Relaxed point defects in CdZn4Se4S (Imm2)

Each is one defect in a periodic cell, named by the atoms that it adds and removes. Nearby atoms may have rearranged, and its site needn't be the most stable one. Unless it was free, the lattice is the bulk crystal's, which may come from another functional.

As in place of one S atom (AsCd5S4Se20Zn20, charge +1), relaxed in r2SCAN:
50
Lattice="-8.0588 0 5.7223 2.0147 10.0553 2.8611 -4.0294 0 -11.4445" pbc="T T T"
Se -4.099 1.976 -9.986
Zn -6.067 1.981 -8.501
S -6.039 0.01 -7.255
Se -6.068 3.999 -7.088
Se -1.989 7.845 -7.028
Cd -8.086 0.021 -5.755
Cd -4.06 0.141 -5.687
Zn -4.075 4.192 -5.701
Zn -8.044 4.07 -5.629
Zn -3.982 8.115 -5.635
Se -8.116 2.116 -4.174
Se -4.162 2.289 -4.202
Se -8.011 6.048 -4.171
Se -4.014 6.137 -4.166
Zn -1.97 5.599 -3.054
Zn -2.123 2.038 -2.902
Cd -10.012 9.878 -2.914
Zn -10.14 1.95 -2.813
Zn -6.127 2.04 -2.75
Zn -9.991 5.854 -2.743
Zn -6.026 6.005 -2.725
S -6.232 0.121 -1.454
Se -10.078 3.91 -1.302
Se -6.049 4.028 -1.308
Se -2.016 3.971 -1.318
Se -5.958 7.983 -1.291
Se -1.705 8.514 -0.732
Cd -4.148 0.018 0.006
Zn 0.036 3.974 0.045
Cd -8.238 0.036 0.062
Zn -8.044 4.072 0.082
Zn -4.047 4.09 0.091
Zn -8.017 8.081 0.055
Zn -4.025 8.218 0.227
Zn 0.512 7.739 0.278
As -0.402 9.897 0.945
S -8.151 10.034 1.296
Se -7.999 6.084 1.527
Se -3.981 6.096 1.484
Se -4.047 2.129 1.558
Se -8.083 2.158 1.58
Se 0.063 5.844 1.612
Zn -6.059 1.99 2.938
Zn -5.96 5.908 2.916
Zn -2.024 5.989 2.941
Se -5.874 7.88 4.339
Se -6.021 3.968 4.386
Se -1.938 7.933 4.41
Zn -3.918 8.01 5.794
S -4.044 10.023 6.968

As in place of one S atom (AsCd5S4Se20Zn20, charge +3), loosely relaxed in r2SCAN:
50
Lattice="-8.0588 0 5.7223 2.0147 10.0553 2.8611 -4.0294 0 -11.4445" pbc="T T T"
Zn -6.237 1.966 -8.446
Se -6.058 3.962 -7.062
Se -2.027 7.733 -6.957
Zn -4.072 3.996 -5.674
Zn -8.052 4.078 -5.628
Zn -4.083 8.054 -5.643
S -3.965 10.027 -4.45
Se -4.087 6.003 -4.275
Se -4.003 2.039 -4.173
Se -7.981 2.071 -4.222
Se -8.022 6.056 -4.21
Zn -1.855 2.267 -3.222
Zn -2.073 6.091 -3.014
Cd -5.947 9.997 -2.911
Cd -1.985 9.993 -2.885
Zn -10.004 5.882 -2.841
Zn -6.027 5.97 -2.782
Zn -6.013 1.973 -2.743
Cd -9.498 9.712 -2.648
Zn -9.627 1.908 -2.532
Se -10.11 3.926 -1.372
Se -6.043 3.996 -1.376
Se -2.065 7.831 -1.321
Se -6.02 7.919 -1.322
Se -2.199 3.913 -1.21
As -1.844 1.44 -0.829
Zn -0.003 7.496 -0.201
Zn -8.049 4.123 -0.028
Cd -4.091 0.219 0.111
Zn -0.045 4.148 0.102
Zn -8.011 7.945 0.067
Zn -4.064 8.036 0.132
Zn -4.243 4.126 0.249
Se -0.477 1.905 1.148
S -8.073 9.959 1.254
S -3.946 10.035 1.29
Se -7.916 2.112 1.363
Se -8.036 5.99 1.548
Se -0.032 6.005 1.633
Se -4.064 6.104 1.607
Se -4.237 2.24 1.752
Cd -6.017 9.971 2.747
Zn -6.052 5.979 3.01
Zn -2.083 5.983 3.014
Zn -6.208 2.056 3.1
Se -1.993 8.018 4.347
Se -6.026 7.978 4.443
Se -6.115 4.028 4.494
Zn -3.963 8.02 5.783
S -3.944 10.036 6.965

As in place of one S atom (AsCd5S4Se20Zn20, charge +2, atomic moments summing to 0.6 μB), relaxed in r2SCAN:
50
Lattice="-8.0588 0 5.7223 2.0147 10.0553 2.8611 -4.0294 0 -11.4445" pbc="T T T"
Zn -6.235 1.967 -8.543
S -5.978 0.008 -7.34
Se -6.03 3.918 -7.075
Se -1.999 7.72 -6.932
Cd -4 0.115 -5.756
Zn -8.043 4.076 -5.66
Zn -4.057 4.05 -5.613
Zn -4.074 8.07 -5.641
Se -7.968 2.083 -4.224
Se -8.037 6.033 -4.194
Se -4.074 6.073 -4.241
Se -3.964 2.126 -4.103
Zn -2.076 6.157 -2.875
Cd -9.593 9.538 -2.86
Cd -5.94 10.013 -2.913
Zn -1.936 2.309 -2.753
Zn -10.02 5.862 -2.812
Zn -6.028 5.962 -2.772
Zn -5.982 1.99 -2.746
Zn -9.611 1.933 -2.532
S -6.023 0.01 -1.52
Se -10.102 3.926 -1.335
Se -6.079 3.999 -1.341
Se -2.124 4.283 -1.348
Se -6.001 7.937 -1.327
Se -2.043 8.055 -1.301
As -1.777 0.791 -0.835
Zn -0.032 7.516 -0.169
Zn -0.101 4.093 -0.011
Cd -4.104 0.012 0.128
Zn -8.061 4.119 0.076
Zn -4.115 4.158 0.093
Zn -7.974 7.988 0.078
Zn -4.042 8.081 0.143
Se -0.553 1.865 0.984
S -8.058 9.996 1.266
Se -8.095 2.146 1.513
Se -4.209 2.216 1.577
Se -0.02 5.937 1.603
Se -8.053 6.06 1.565
Se -4.065 6.095 1.571
Cd -6.054 10.049 2.851
Zn -6.171 2.063 2.979
Zn -2.082 5.914 2.965
Zn -6.054 5.962 2.98
Se -6.08 4.001 4.45
Se -2.012 7.884 4.392
Se -6.037 7.955 4.452
Zn -3.978 7.99 5.793
S -3.887 10.042 6.91

As in place of one S atom (AsCd10S9Se40Zn40, charge -1), relaxed in r2SCAN:
100
Lattice="2.0147 -10.0553 8.5834 8.0588 0 -11.4445 6.0441 10.0553 8.5834" pbc="T T T"
S 6.057 0.003 -7.289
Se 10.075 3.996 -7.048
Cd 8.065 0.008 -5.712
Zn 8.041 -4.094 -5.647
Se 8.077 -6.068 -4.175
Se 8.041 -2.146 -4.205
Se 8.038 2.16 -4.208
Se 12.097 6.069 -4.163
Zn 10.085 -5.994 -2.753
Zn 6.051 -1.975 -2.791
Zn 10.073 -2.017 -2.782
Zn 6.055 1.988 -2.788
Zn 10.063 2.015 -2.78
Zn 10.073 5.996 -2.761
S 1.996 -0.004 -1.578
S 5.995 0.005 -1.576
As 10.07 0 -1.591
Se 10.076 -7.97 -1.305
Se 6.04 -3.974 -1.333
Se 10.077 -4.029 -1.324
Se 6.041 3.986 -1.326
Se 10.07 4.03 -1.326
Se 14.105 7.931 -1.299
Cd 4.013 0.002 -0.028
Cd 8.085 0.007 -0.045
Cd 12.057 -0.004 -0.045
Zn 8.057 -8.059 0.083
Zn 4.035 -4.073 0.088
Zn 8.059 -4.059 0.079
Zn 12.079 -4.072 0.095
Zn 8.06 4.075 0.087
Zn 12.075 4.06 0.093
Zn 12.085 8.062 0.089
Se 4.032 -6.064 1.529
Se 8.054 -6.055 1.511
Se 8.06 6.074 1.531
Se 12.076 6.059 1.523
Se 4.028 -2.111 1.559
Se 8.034 -2.12 1.567
Se 12.109 -2.125 1.575
Se 4.019 2.111 1.562
Se 8.033 2.131 1.57
Se 12.103 2.119 1.574
Cd 10.087 10.051 2.835
Zn 6.054 -5.971 2.937
Zn 10.061 -5.944 2.932
Zn 10.067 -1.994 2.924
Zn 10.063 2.004 2.924
Zn 6.045 5.984 2.938
Zn 2.017 -1.996 2.958
Zn 6.048 -2.001 2.961
Zn 14.102 -2.011 2.954
Zn 2.012 1.989 2.965
Zn 6.039 2.002 2.955
Zn 14.1 2 2.954
Zn 10.072 5.968 2.954
S 10.066 0.005 4.139
S 2.017 -0.006 4.168
S 6.028 0.002 4.161
S 14.105 -0.003 4.15
Se 6.045 -7.938 4.397
Se 2.015 -4.005 4.396
Se 6.049 -4.009 4.395
Se 10.079 -3.973 4.401
Se 6.048 4.011 4.394
Se 10.079 3.992 4.406
Se 10.067 7.937 4.404
Cd 4.024 -0.002 5.74
Cd 8.056 0.001 5.686
Cd 12.078 0.016 5.678
Zn 4.034 -8.06 5.798
Zn 4.044 -4.109 5.804
Zn 8.062 -4.092 5.806
Zn 4.038 4.104 5.804
Zn 8.061 4.078 5.814
Zn 12.1 4.095 5.81
Zn 8.057 8.053 5.803
Se 4.049 -2.159 7.246
Se 4.042 2.154 7.245
Se 4.036 -6.084 7.266
Se 8.062 -2.118 7.257
Se 12.087 -2.081 7.267
Se 8.064 2.111 7.269
Se 12.09 2.122 7.266
Se 8.059 6.063 7.266
Cd 6.037 10.036 8.559
Zn 6.051 -5.975 8.684
Zn 6.04 -1.986 8.66
Zn 10.065 -1.995 8.658
Zn 6.03 1.984 8.659
Zn 10.076 1.992 8.668
Zn 6.047 5.961 8.689
S 6.092 -0.001 9.871
S 10.094 -0.001 9.871
Se 6.041 -3.985 10.117
Se 6.042 3.977 10.124
Cd 8.073 0 11.414
Zn 8.06 4.076 11.527
Se 8.061 -2.111 12.994
Se 8.062 2.112 12.997

As in place of one S atom (AsCd10S9Se40Zn40, atomic moments summing to 0.6 μB), relaxed in r2SCAN:
100
Lattice="2.0147 -10.0553 8.5834 8.0588 0 -11.4445 6.0441 10.0553 8.5834" pbc="T T T"
S 6.037 -0.003 -7.287
Se 10.073 3.996 -7.054
Zn 8.034 -4.115 -5.668
Cd 8.054 0.002 -5.735
Se 8.066 -6.072 -4.178
Se 8.012 -2.155 -4.221
Se 8.059 2.142 -4.195
Se 12.091 6.072 -4.178
Zn 10.084 -6.009 -2.757
Zn 10.019 -2.07 -2.829
Zn 6.036 -2.001 -2.779
Zn 6.072 1.977 -2.775
Zn 10.117 2.07 -2.833
Zn 10.075 6.011 -2.765
As 10.073 0 -1.663
S 2.038 -0.012 -1.569
S 6.128 -0.011 -1.549
Se 10.08 -7.974 -1.303
Se 6.039 -3.987 -1.318
Se 10.063 -4.033 -1.326
Se 6.043 3.975 -1.322
Se 10.068 4.029 -1.339
Se 14.104 7.931 -1.301
Cd 4.069 -0.006 -0.04
Zn 8.059 -8.066 0.083
Zn 4.025 -4.078 0.094
Zn 8.055 -4.104 0.088
Zn 12.074 -4.084 0.08
Cd 8.116 -0.032 0.093
Cd 12.021 0.028 0.095
Zn 8.058 4.081 0.073
Zn 12.067 4.087 0.066
Zn 12.084 8.061 0.084
Se 4.036 -6.068 1.539
Se 8.051 -6.076 1.538
Se 8.056 6.067 1.525
Se 12.061 6.058 1.523
Se 8.048 -2.164 1.595
Se 4.032 -2.11 1.554
Se 12.079 -2.137 1.574
Se 4.032 2.103 1.551
Se 8.051 2.135 1.568
Se 12.087 2.163 1.589
Zn 10.067 -5.953 2.939
Zn 6.04 5.981 2.929
Zn 6.047 -5.992 2.962
Zn 2.017 -1.994 2.954
Zn 6.03 -2.006 2.978
Zn 10.067 -2.009 2.965
Zn 14.1 -2.006 2.951
Zn 2.018 1.984 2.959
Zn 6.032 1.999 2.959
Zn 10.056 2.007 2.955
Zn 14.117 1.997 2.959
Zn 10.058 5.964 2.958
S 10.066 0.002 4.146
S 14.11 -0.005 4.149
S 2.018 -0.006 4.168
S 6.044 0 4.159
Se 6.06 -7.962 4.424
Se 2.015 -4.002 4.395
Se 6.039 -4.012 4.408
Se 10.066 -3.993 4.42
Se 6.06 4.009 4.387
Se 10.072 3.993 4.415
Se 10.062 7.937 4.414
Cd 4.028 -0.011 5.72
Cd 8.06 -0.001 5.701
Cd 12.087 0.02 5.682
Zn 4.034 -8.07 5.804
Zn 4.025 -4.116 5.816
Zn 8.045 -4.091 5.826
Zn 4.042 4.119 5.778
Zn 8.058 4.075 5.825
Zn 12.096 4.087 5.817
Zn 8.044 8.048 5.802
Se 4.066 2.158 7.222
Se 4.036 -6.089 7.267
Se 4.026 -2.148 7.258
Se 8.036 -2.112 7.281
Se 12.079 -2.083 7.273
Se 8.057 2.106 7.284
Se 12.087 2.118 7.276
Se 8.053 6.062 7.267
Cd 6.059 10.03 8.554
Zn 6.05 -5.98 8.682
Zn 6.018 -1.988 8.678
Zn 10.057 -1.994 8.663
Zn 6.034 2.004 8.672
Zn 10.076 1.993 8.676
Zn 6.043 5.966 8.685
S 5.954 0.009 9.894
S 10.046 -0.002 9.88
Se 6.035 -3.989 10.117
Se 6.045 3.984 10.128
Cd 8.013 0.004 11.404
Cd 12.075 -0.009 11.413
Zn 8.07 4.079 11.533
Se 8.047 -2.111 12.983
Se 8.063 2.106 12.992
